Relaxed structures from a DFT study of W vacancy in W (Im-3m)

They can include metastable forms and reference structures, such as a clean host or a free molecule. Learned potentials proposed many of the starting structures, and made any amorphous part.

A periodic cell (W108), relaxed in r2SCAN:
108
Lattice="0 9.507 -9.507 -9.507 9.507 0 9.507 0 9.507" pbc="T T T"
W -1.584 11.091 -7.923
W -4.754 14.26 -7.923
W -7.923 17.429 -7.923
W 0 6.338 -6.338
W -3.169 9.507 -6.338
W 0 9.507 -6.338
W -6.338 12.676 -6.338
W -3.169 12.676 -6.338
W -6.338 15.845 -6.338
W -1.584 7.923 -4.754
W 1.584 7.923 -4.753
W -4.754 11.091 -4.753
W -1.584 11.091 -4.753
W 1.584 11.091 -4.754
W -7.923 14.26 -4.753
W -4.754 14.26 -4.753
W -1.585 14.26 -4.754
W -4.754 17.429 -4.754
W 0 3.169 -3.169
W -3.169 6.338 -3.169
W 0 6.338 -3.169
W 3.169 6.338 -3.169
W -6.338 9.507 -3.169
W -3.169 9.507 -3.169
W 0 9.507 -3.169
W 3.169 9.507 -3.169
W -6.338 12.676 -3.169
W -3.169 12.676 -3.169
W 0 12.676 -3.169
W -3.169 15.845 -3.169
W -1.585 4.753 -1.585
W 1.584 4.753 -1.585
W -4.754 7.923 -1.585
W -1.584 7.923 -1.585
W 1.585 7.923 -1.585
W 4.754 7.923 -1.585
W -7.923 11.092 -1.585
W -4.754 11.091 -1.585
W -1.584 11.091 -1.585
W 1.584 11.091 -1.585
W 4.754 11.091 -1.585
W -4.754 14.26 -1.585
W -1.585 14.26 -1.585
W 1.585 14.26 -1.585
W -1.585 17.429 -1.585
W 0 0 0
W -3.169 3.169 0
W 0 3.169 0
W 3.169 3.169 0
W -6.338 6.338 0
W -3.169 6.338 0
W 0 6.338 0
W 3.169 6.338 0
W 6.338 6.338 0
W -6.338 9.507 0
W -3.169 9.507 0
W 0 9.507 0
W 3.169 9.507 0
W 6.338 9.507 0
W -3.169 12.676 0
W 0 12.676 0
W 3.169 12.676 0
W 0 15.845 0
W 1.585 1.585 1.585
W -1.584 4.754 1.585
W 1.585 4.753 1.585
W 4.754 4.753 1.585
W -4.754 7.923 1.585
W -1.585 7.923 1.585
W 1.585 7.923 1.585
W 4.754 7.923 1.585
W 7.923 7.923 1.585
W -4.753 11.091 1.585
W -1.584 11.091 1.585
W 1.584 11.091 1.585
W 4.754 11.091 1.585
W -1.585 14.26 1.585
W 1.585 14.26 1.585
W 3.169 0 3.169
W 0 3.169 3.169
W 3.169 3.169 3.169
W 6.338 3.169 3.169
W -3.169 6.338 3.169
W 0 6.338 3.169
W 3.169 6.338 3.169
W 6.338 6.338 3.169
W -3.169 9.507 3.169
W 0 9.507 3.169
W 3.169 9.507 3.169
W 0 12.676 3.169
W 4.754 1.585 4.753
W 1.584 4.754 4.753
W 4.754 4.753 4.753
W 7.923 4.753 4.753
W -1.584 7.923 4.753
W 1.584 7.923 4.753
W 4.754 7.923 4.753
W -1.585 11.091 4.753
W 1.584 11.091 4.753
W 6.338 0 6.338
W 3.169 3.169 6.338
W 6.338 3.169 6.338
W 0 6.338 6.338
W 3.169 6.338 6.338
W 0 9.507 6.338
W 7.923 1.585 7.923
W 4.754 4.754 7.923
W 1.584 7.923 7.923

A periodic cell (W107), relaxed in r2SCAN:
107
Lattice="0 9.507 -9.507 -9.507 9.507 0 9.507 0 9.507" pbc="T T T"
W 0 9.502 -9.503
W -6.342 15.845 -9.503
W -1.585 11.093 -7.923
W -4.751 14.26 -7.923
W -7.94 17.412 -7.905
W -3.164 9.502 -6.338
W 0 9.48 -6.338
W 3.165 9.502 -6.338
W -6.342 12.68 -6.338
W -3.168 12.676 -6.338
W 0 12.672 -6.338
W -6.364 15.845 -6.338
W -3.172 15.845 -6.338
W -1.566 7.904 -4.771
W 1.567 7.904 -4.771
W -4.753 11.091 -4.755
W -1.584 11.093 -4.753
W 1.585 11.093 -4.753
W -7.94 14.277 -4.772
W -4.751 14.26 -4.753
W -1.584 14.26 -4.754
W -4.751 17.429 -4.753
W 0 3.173 -3.174
W -3.164 6.338 -3.174
W 0 6.338 -3.195
W 3.165 6.338 -3.174
W -6.334 9.511 -3.165
W -3.161 9.499 -3.177
W 0 9.502 -3.174
W 3.161 9.498 -3.177
W 6.334 9.511 -3.165
W -6.346 12.684 -3.177
W -3.173 12.672 -3.165
W 0 12.676 -3.169
W 3.173 12.672 -3.165
W -3.169 15.845 -3.169
W 0 15.845 -3.166
W -1.584 4.753 -1.583
W 1.585 4.753 -1.583
W -4.753 7.92 -1.585
W -1.584 7.922 -1.583
W 1.585 7.922 -1.583
W 4.754 7.92 -1.585
W -7.924 11.091 -1.585
W -4.753 11.091 -1.585
W -1.582 11.091 -1.585
W 1.583 11.091 -1.585
W 4.754 11.091 -1.585
W -4.753 14.262 -1.585
W -1.584 14.26 -1.586
W 1.585 14.26 -1.586
W -1.584 17.429 -1.586
W 0 3.169 0
W -3.169 6.338 0
W 0 6.338 -0.004
W 3.169 6.338 0
W 6.343 6.338 0.004
W -6.346 9.499 0.008
W -3.172 9.511 -0.004
W 0 9.506 0
W 3.173 9.511 -0.004
W 6.346 9.499 0.008
W -6.334 12.672 -0.004
W -3.161 12.684 0.008
W 0 12.68 0.004
W 3.161 12.684 0.008
W 6.334 12.672 -0.004
W 0 15.844 0.026
W 1.585 1.586 1.584
W -1.584 4.753 1.584
W 1.585 4.753 1.584
W 4.752 4.753 1.584
W -4.751 7.922 1.584
W -1.584 7.922 1.584
W 1.585 7.922 1.584
W 4.752 7.922 1.584
W 7.941 7.904 1.602
W -4.753 11.091 1.586
W -1.584 11.089 1.584
W 1.585 11.089 1.584
W 4.754 11.091 1.586
W -1.567 14.278 1.602
W 1.567 14.278 1.602
W 3.169 3.169 3.169
W 6.343 3.173 3.169
W 0 6.338 3.169
W 3.173 6.338 3.169
W 6.365 6.338 3.169
W -3.169 9.507 3.169
W 0 9.51 3.169
W 3.169 9.507 3.169
W 0.001 12.702 3.169
W 7.941 4.771 4.736
W 4.754 1.584 4.752
W 1.585 4.753 4.753
W 4.752 4.753 4.754
W -1.584 7.922 4.753
W 1.585 7.922 4.753
W 4.752 7.922 4.754
W -1.584 11.089 4.754
W 1.585 11.089 4.754
W 6.346 3.177 6.33
W 3.169 6.338 6.338
W 0 9.507 6.338
W 7.925 1.584 7.922
W 4.754 4.755 7.922
W 1.585 7.922 7.92

A periodic cell (W250), relaxed in r2SCAN:
250
Lattice="0 0 15.8449 0 15.8449 0 -15.8449 0 0" pbc="T T T"
W -12.676 0 0
W -9.507 0 0
W -6.338 0 0
W -3.169 0 0
W 0 0 0
W -12.676 3.169 0
W -9.507 3.169 0
W -6.338 3.169 0
W -3.169 3.169 0
W 0 3.169 0
W -12.676 6.338 0
W -9.507 6.338 0
W -6.338 6.338 0
W -3.169 6.338 0
W 0 6.338 0
W -12.676 9.507 0
W -9.507 9.507 0
W -6.338 9.507 0
W -3.169 9.507 0
W 0 9.507 0
W -12.676 12.676 0
W -9.507 12.676 0
W -6.338 12.676 0
W -3.169 12.676 0
W 0 12.676 0
W -14.26 1.585 1.585
W -11.092 1.585 1.585
W -7.923 1.585 1.585
W -4.753 1.585 1.585
W -1.585 1.585 1.585
W -14.26 4.753 1.585
W -11.092 4.753 1.585
W -7.923 4.753 1.585
W -4.753 4.753 1.585
W -1.585 4.753 1.585
W -14.26 7.923 1.585
W -11.092 7.923 1.585
W -7.923 7.923 1.585
W -4.753 7.923 1.585
W -1.585 7.923 1.585
W -14.26 11.092 1.585
W -11.092 11.092 1.585
W -7.923 11.092 1.585
W -4.753 11.092 1.585
W -1.585 11.092 1.585
W -14.26 14.26 1.585
W -11.092 14.26 1.585
W -7.923 14.26 1.585
W -4.753 14.26 1.585
W -1.585 14.26 1.585
W -12.676 0 3.169
W -9.507 0 3.169
W -6.338 0 3.169
W -3.169 0 3.169
W 0 0 3.169
W -12.676 3.169 3.169
W -9.507 3.169 3.169
W -6.338 3.169 3.169
W -3.169 3.169 3.169
W 0 3.169 3.169
W -12.676 6.338 3.169
W -9.507 6.338 3.169
W -6.338 6.338 3.169
W -3.169 6.338 3.169
W 0 6.338 3.169
W -12.676 9.507 3.169
W -9.507 9.507 3.169
W -6.338 9.507 3.169
W -3.169 9.507 3.169
W 0 9.507 3.169
W -12.676 12.676 3.169
W -9.507 12.676 3.169
W -6.338 12.676 3.169
W -3.169 12.676 3.169
W 0 12.676 3.169
W -14.26 1.585 4.753
W -11.092 1.585 4.753
W -7.923 1.585 4.753
W -4.753 1.585 4.753
W -1.585 1.585 4.753
W -14.26 4.753 4.753
W -11.092 4.753 4.753
W -7.923 4.753 4.753
W -4.753 4.753 4.753
W -1.585 4.753 4.753
W -14.26 7.923 4.753
W -11.092 7.923 4.753
W -7.923 7.923 4.753
W -4.753 7.923 4.753
W -1.585 7.923 4.753
W -14.26 11.092 4.753
W -11.092 11.092 4.753
W -7.923 11.092 4.753
W -4.753 11.092 4.753
W -1.585 11.092 4.753
W -14.26 14.26 4.753
W -11.092 14.26 4.753
W -7.923 14.26 4.753
W -4.753 14.26 4.753
W -1.585 14.26 4.753
W -12.676 0 6.338
W -9.507 0 6.338
W -6.338 0 6.338
W -3.169 0 6.338
W 0 0 6.338
W -12.676 3.169 6.338
W -9.507 3.169 6.338
W -6.338 3.169 6.338
W -3.169 3.169 6.338
W 0 3.169 6.338
W -12.676 6.338 6.338
W -9.507 6.338 6.338
W -6.338 6.338 6.338
W -3.169 6.338 6.338
W 0 6.338 6.338
W -12.676 9.507 6.338
W -9.507 9.507 6.338
W -6.338 9.507 6.338
W -3.169 9.507 6.338
W 0 9.507 6.338
W -12.676 12.676 6.338
W -9.507 12.676 6.338
W -6.338 12.676 6.338
W -3.169 12.676 6.338
W 0 12.676 6.338
W -14.26 1.585 7.923
W -11.092 1.585 7.923
W -7.923 1.585 7.923
W -4.753 1.585 7.923
W -1.585 1.585 7.923
W -14.26 4.753 7.923
W -11.092 4.753 7.923
W -7.923 4.753 7.923
W -4.753 4.753 7.923
W -1.585 4.753 7.923
W -14.26 7.923 7.923
W -11.092 7.923 7.923
W -7.923 7.923 7.923
W -4.753 7.923 7.923
W -1.585 7.923 7.923
W -14.26 11.092 7.923
W -11.092 11.092 7.923
W -7.923 11.092 7.923
W -4.753 11.092 7.923
W -1.585 11.092 7.923
W -14.26 14.26 7.923
W -11.092 14.26 7.923
W -7.923 14.26 7.923
W -4.753 14.26 7.923
W -1.585 14.26 7.923
W -12.676 0 9.507
W -9.507 0 9.507
W -6.338 0 9.507
W -3.169 0 9.507
W 0 0 9.507
W -12.676 3.169 9.507
W -9.507 3.169 9.507
W -6.338 3.169 9.507
W -3.169 3.169 9.507
W 0 3.169 9.507
W -12.676 6.338 9.507
W -9.507 6.338 9.507
W -6.338 6.338 9.507
W -3.169 6.338 9.507
W 0 6.338 9.507
W -12.676 9.507 9.507
W -9.507 9.507 9.507
W -6.338 9.507 9.507
W -3.169 9.507 9.507
W 0 9.507 9.507
W -12.676 12.676 9.507
W -9.507 12.676 9.507
W -6.338 12.676 9.507
W -3.169 12.676 9.507
W 0 12.676 9.507
W -14.26 1.585 11.092
W -11.092 1.585 11.092
W -7.923 1.585 11.092
W -4.753 1.585 11.092
W -1.585 1.585 11.092
W -14.26 4.753 11.092
W -11.092 4.753 11.092
W -7.923 4.753 11.092
W -4.753 4.753 11.092
W -1.585 4.753 11.092
W -14.26 7.923 11.092
W -11.092 7.923 11.092
W -7.923 7.923 11.092
W -4.753 7.923 11.092
W -1.585 7.923 11.092
W -14.26 11.092 11.092
W -11.092 11.092 11.092
W -7.923 11.092 11.092
W -4.753 11.092 11.092
W -1.585 11.092 11.092
W -14.26 14.26 11.092
W -11.092 14.26 11.092
W -7.923 14.26 11.092
W -4.753 14.26 11.092
W -1.585 14.26 11.092
W -12.676 0 12.676
W -9.507 0 12.676
W -6.338 0 12.676
W -3.169 0 12.676
W 0 0 12.676
W -12.676 3.169 12.676
W -9.507 3.169 12.676
W -6.338 3.169 12.676
W -3.169 3.169 12.676
W 0 3.169 12.676
W -12.676 6.338 12.676
W -9.507 6.338 12.676
W -6.338 6.338 12.676
W -3.169 6.338 12.676
W 0 6.338 12.676
W -12.676 9.507 12.676
W -9.507 9.507 12.676
W -6.338 9.507 12.676
W -3.169 9.507 12.676
W 0 9.507 12.676
W -12.676 12.676 12.676
W -9.507 12.676 12.676
W -6.338 12.676 12.676
W -3.169 12.676 12.676
W 0 12.676 12.676
W -14.26 1.585 14.26
W -11.092 1.585 14.26
W -7.923 1.585 14.26
W -4.753 1.585 14.26
W -1.585 1.585 14.26
W -14.26 4.753 14.26
W -11.092 4.753 14.26
W -7.923 4.753 14.26
W -4.753 4.753 14.26
W -1.585 4.753 14.26
W -14.26 7.923 14.26
W -11.092 7.923 14.26
W -7.923 7.923 14.26
W -4.753 7.923 14.26
W -1.585 7.923 14.26
W -14.26 11.092 14.26
W -11.092 11.092 14.26
W -7.923 11.092 14.26
W -4.753 11.092 14.26
W -1.585 11.092 14.26
W -14.26 14.26 14.26
W -11.092 14.26 14.26
W -7.923 14.26 14.26
W -4.753 14.26 14.26
W -1.585 14.26 14.26

A periodic cell (W249), relaxed in r2SCAN:
249
Lattice="0 0 15.8449 0 15.8449 0 -15.8449 0 0" pbc="T T T"
W -15.815 0 0
W -9.536 0 0
W -6.344 0 0
W -3.163 0 0
W -12.676 3.14 0
W -15.838 3.162 0
W -9.514 3.162 0
W -6.339 3.168 0
W -3.167 3.168 0
W -12.676 6.332 0
W -9.508 6.337 0
W -6.339 6.337 0
W -3.168 6.337 0
W 0.001 6.337 0
W -12.676 9.514 0
W -9.508 9.509 0
W -6.339 9.509 0
W -3.168 9.509 0
W 0.001 9.509 0
W -15.838 12.684 0
W -12.676 12.706 0
W -9.514 12.684 0
W -6.339 12.678 0
W -3.168 12.678 0
W -14.246 1.571 1.571
W -11.105 1.571 1.571
W -7.921 1.583 1.583
W -4.753 1.585 1.584
W -1.586 1.583 1.583
W -7.926 4.75 1.582
W -1.58 4.75 1.582
W -14.259 4.755 1.583
W -11.093 4.755 1.583
W -4.753 4.753 1.584
W -14.26 7.923 1.584
W -11.092 7.923 1.584
W -7.923 7.923 1.584
W -4.753 7.923 1.584
W -1.584 7.923 1.584
W -14.259 11.091 1.583
W -11.093 11.091 1.583
W -7.927 11.096 1.582
W -4.753 11.093 1.584
W -1.58 11.096 1.582
W -14.246 14.275 1.571
W -11.105 14.275 1.571
W -7.921 14.262 1.583
W -4.753 14.261 1.584
W -1.586 14.262 1.583
W -12.676 0 3.14
W -15.838 0 3.162
W -9.514 0 3.162
W -6.339 0 3.168
W -3.167 0 3.168
W -15.835 3.159 3.159
W -12.676 3.162 3.162
W -9.517 3.159 3.159
W -6.341 3.168 3.168
W -3.166 3.168 3.168
W -12.676 6.337 3.168
W -9.508 6.335 3.168
W -6.339 6.337 3.168
W -3.168 6.337 3.168
W 0.001 6.336 3.168
W -12.676 9.509 3.168
W -9.508 9.51 3.168
W -6.339 9.508 3.168
W -3.168 9.508 3.168
W 0.001 9.51 3.168
W -15.835 12.687 3.159
W -12.676 12.684 3.162
W -9.517 12.687 3.159
W -6.341 12.677 3.168
W -3.166 12.677 3.168
W -7.926 1.582 4.749
W -1.58 1.582 4.749
W -14.258 4.75 4.749
W -11.094 4.75 4.749
W -14.258 11.096 4.749
W -11.094 11.096 4.749
W -7.927 14.263 4.749
W -1.58 14.263 4.749
W -14.259 1.583 4.755
W -11.093 1.583 4.755
W -4.753 1.585 4.753
W -7.924 4.752 4.752
W -4.753 4.753 4.753
W -1.583 4.752 4.752
W -14.26 7.923 4.753
W -11.092 7.923 4.753
W -7.923 7.923 4.753
W -4.753 7.923 4.752
W -1.584 7.923 4.753
W -7.924 11.093 4.752
W -4.753 11.092 4.753
W -1.583 11.093 4.752
W -14.259 14.262 4.755
W -11.093 14.263 4.755
W -4.753 14.261 4.753
W -12.676 0 6.332
W -9.508 0 6.337
W -6.339 0 6.337
W -3.168 0 6.337
W 0.001 0 6.337
W -12.676 3.168 6.337
W -9.508 3.168 6.335
W -6.339 3.169 6.337
W -3.168 3.169 6.337
W 0.001 3.168 6.335
W -12.676 6.337 6.337
W -9.507 6.337 6.337
W -6.339 6.338 6.337
W -3.168 6.338 6.337
W 0.001 6.337 6.337
W -12.676 9.509 6.337
W -9.508 9.508 6.337
W -6.339 9.508 6.337
W -3.168 9.508 6.337
W 0.001 9.508 6.337
W -12.676 12.678 6.337
W -9.508 12.677 6.335
W -6.339 12.677 6.337
W -3.168 12.677 6.337
W 0.001 12.677 6.335
W -14.26 1.585 7.923
W -11.092 1.585 7.923
W -7.923 1.585 7.922
W -4.753 1.585 7.923
W -1.584 1.585 7.923
W -14.26 4.753 7.923
W -11.092 4.753 7.922
W -7.923 4.753 7.923
W -4.753 4.753 7.923
W -1.584 4.753 7.923
W -14.26 7.923 7.922
W -11.092 7.923 7.923
W -7.924 7.923 7.922
W -4.753 7.923 7.923
W -1.583 7.923 7.923
W -14.26 11.093 7.923
W -11.092 11.093 7.923
W -7.923 11.092 7.923
W -4.753 11.093 7.923
W -1.584 11.092 7.923
W -14.26 14.261 7.923
W -11.092 14.261 7.923
W -7.923 14.261 7.923
W -4.753 14.261 7.923
W -1.584 14.261 7.923
W -12.676 0 9.513
W -9.508 0 9.508
W -6.339 0 9.508
W -3.168 0 9.508
W 0.001 0 9.508
W -12.676 3.168 9.508
W -9.508 3.168 9.51
W -6.339 3.169 9.508
W -3.168 3.169 9.508
W 0.001 3.168 9.51
W -12.676 6.337 9.508
W -9.508 6.337 9.508
W -6.339 6.338 9.508
W -3.168 6.338 9.508
W 0.001 6.337 9.508
W -12.676 9.509 9.508
W -9.507 9.508 9.508
W -6.339 9.508 9.508
W -3.168 9.508 9.508
W 0.001 9.508 9.508
W -12.676 12.678 9.508
W -9.508 12.677 9.51
W -6.339 12.677 9.508
W -3.168 12.677 9.508
W 0.001 12.677 9.51
W -14.259 1.583 11.09
W -11.093 1.583 11.09
W -7.926 1.582 11.096
W -4.753 1.585 11.092
W -1.58 1.582 11.096
W -14.258 4.75 11.096
W -11.094 4.75 11.096
W -7.924 4.752 11.093
W -4.753 4.753 11.092
W -1.583 4.752 11.093
W -14.26 7.923 11.092
W -11.092 7.923 11.092
W -7.923 7.923 11.092
W -4.753 7.923 11.093
W -1.584 7.923 11.092
W -14.258 11.096 11.096
W -11.094 11.096 11.096
W -7.924 11.093 11.093
W -4.753 11.092 11.092
W -1.583 11.093 11.093
W -14.259 14.262 11.09
W -11.093 14.263 11.09
W -7.927 14.263 11.096
W -4.753 14.261 11.092
W -1.58 14.263 11.096
W -15.838 0 12.683
W -12.676 0 12.705
W -9.514 0 12.683
W -6.339 0 12.677
W -3.168 0 12.677
W -15.834 3.159 12.686
W -12.676 3.162 12.683
W -9.517 3.159 12.686
W -6.341 3.168 12.677
W -3.166 3.168 12.677
W -12.676 6.337 12.677
W -9.508 6.335 12.677
W -6.339 6.337 12.677
W -3.168 6.337 12.677
W 0.001 6.336 12.677
W -12.676 9.509 12.677
W -9.508 9.51 12.677
W -6.339 9.508 12.677
W -3.168 9.508 12.676
W 0.001 9.51 12.677
W -15.834 12.687 12.686
W -12.676 12.684 12.683
W -9.517 12.687 12.686
W -6.341 12.677 12.677
W -3.166 12.677 12.677
W -14.246 1.571 14.274
W -11.105 1.571 14.275
W -7.921 1.583 14.262
W -4.753 1.585 14.261
W -1.586 1.583 14.262
W -7.926 4.75 14.263
W -1.58 4.75 14.263
W -14.259 4.755 14.262
W -11.093 4.755 14.262
W -4.753 4.753 14.261
W -14.26 7.923 14.261
W -11.092 7.923 14.261
W -7.923 7.923 14.261
W -4.753 7.923 14.261
W -1.584 7.923 14.261
W -14.259 11.091 14.262
W -11.093 11.091 14.262
W -7.927 11.096 14.263
W -4.753 11.093 14.261
W -1.58 11.096 14.263
W -14.246 14.275 14.275
W -11.105 14.275 14.274
W -7.921 14.263 14.262
W -4.753 14.261 14.261
W -1.586 14.262 14.262
